Relaxed structures from a DFT study of the recoil ejection of NH2 from the surface of aminated monoclinic HfO2(001), with 3.8 bridging NH2 and 3.8 bridging OH per nm²

They can include metastable forms, forms that only their symmetry keeps from distorting, and reference structures, such as a clean host or a free molecule. Many lattices were held, and may come from another functional. Learned potentials proposed many of the starting structures, and made any amorphous part.

A slab (24 H, 32 Hf, 8 N and 64 O atoms), relaxed in r2SCAN with the first 40 atoms held:
128
Lattice="10.179 0 0 0 10.3684 0 0 0 26.4" pbc="T T F"
H 9.373 1.047 2
H 4.284 1.05 2.001
H 4.287 6.232 2
H 9.374 6.232 2.001
H 3.098 2.048 2.49
H 8.188 2.046 2.488
H 3.101 7.231 2.486
H 8.187 7.23 2.488
N 3.767 1.36 2.815
N 8.857 1.359 2.814
N 3.769 6.543 2.813
N 8.856 6.543 2.814
O 4.429 3.962 3.258
O 9.518 3.962 3.258
O 4.428 9.146 3.258
O 9.518 9.146 3.258
H 0.518 0.019 3.366
H 5.608 0.019 3.365
H 0.519 5.203 3.365
H 5.607 5.203 3.369
O 1.145 0.739 3.639
O 6.234 0.739 3.64
O 1.146 5.925 3.638
O 6.234 5.923 3.642
Hf 2.993 4.974 4.156
Hf 8.082 4.974 4.157
Hf 2.992 10.159 4.157
Hf 8.082 10.158 4.157
Hf 5.071 2.413 4.383
Hf 10.161 2.412 4.382
Hf 5.071 7.597 4.383
Hf 10.16 7.596 4.383
O 1.775 3.385 4.637
O 6.864 3.384 4.637
O 1.775 8.568 4.637
O 6.864 8.569 4.637
O 3.574 1.24 5.471
O 8.664 1.239 5.471
O 3.574 6.424 5.47
O 8.663 6.423 5.471
O 4.03 3.903 5.778
O 9.119 3.902 5.778
O 4.029 9.087 5.778
O 9.119 9.086 5.778
O 0.783 1.689 6.323
O 5.872 1.689 6.323
O 0.782 6.873 6.323
O 5.871 6.874 6.324
Hf 2.46 2.776 6.653
Hf 7.55 2.776 6.654
Hf 2.46 7.96 6.653
Hf 7.55 7.96 6.654
Hf 4.7 0.226 7.111
Hf 9.79 0.226 7.111
Hf 4.7 5.41 7.111
Hf 9.79 5.409 7.111
O 1.316 4.295 7.373
O 6.406 4.295 7.373
O 1.316 9.479 7.373
O 6.406 9.479 7.373
O 3.133 1.334 8.038
O 8.222 1.334 8.038
O 3.133 6.518 8.038
O 8.222 6.518 8.038
O 3.621 3.842 8.338
O 8.711 3.842 8.338
O 3.621 9.026 8.338
O 8.711 9.026 8.338
O 0.345 0.876 9.008
O 5.434 0.875 9.008
O 0.345 6.059 9.008
O 5.434 6.059 9.008
Hf 2.055 4.948 9.264
Hf 7.144 4.948 9.264
Hf 2.055 10.132 9.264
Hf 7.144 10.132 9.264
Hf 4.292 2.403 9.72
Hf 9.382 2.403 9.72
Hf 4.292 7.587 9.72
Hf 9.382 7.587 9.72
O 0.892 3.471 10.034
O 5.982 3.47 10.034
O 0.892 8.655 10.034
O 5.982 8.655 10.034
O 2.721 1.273 10.6
O 7.81 1.273 10.6
O 2.721 6.457 10.6
O 7.81 6.457 10.6
O 3.185 3.936 10.903
O 8.275 3.936 10.903
O 3.185 9.121 10.903
O 8.275 9.121 10.903
O 4.97 1.812 11.745
O 10.059 1.812 11.744
O 4.97 6.996 11.744
O 10.059 6.996 11.744
Hf 1.677 2.763 11.979
Hf 6.767 2.763 11.979
Hf 1.677 7.947 11.979
Hf 6.766 7.947 11.979
Hf 3.752 0.216 12.217
Hf 8.841 0.216 12.217
Hf 3.752 5.4 12.217
Hf 8.841 5.4 12.217
O 0.523 4.451 12.68
O 5.612 4.451 12.68
O 0.523 9.635 12.68
O 5.612 9.635 12.68
H 1.147 5.171 12.979
H 6.236 5.171 12.98
H 1.146 10.355 12.979
H 6.236 10.355 12.979
O 2.319 1.232 13.121
O 7.409 1.232 13.121
O 2.319 6.416 13.121
O 7.409 6.416 13.121
N 2.981 3.831 13.551
N 8.071 3.832 13.551
N 2.981 9.015 13.55
N 8.07 9.016 13.551
H 3.648 3.134 13.876
H 8.737 3.134 13.876
H 3.647 8.318 13.875
H 8.736 8.319 13.876
H 2.461 4.137 14.371
H 7.55 4.137 14.371
H 2.461 9.32 14.37
H 7.55 9.321 14.37
